Relaxed crystal structures

Sn (Im-3m), relaxed in r2SCAN:
{"group": "Im-3m", "cell": {"a": 8.107}, "sites": [["Sn", "12d", 0.25, 0, 0.5]]}
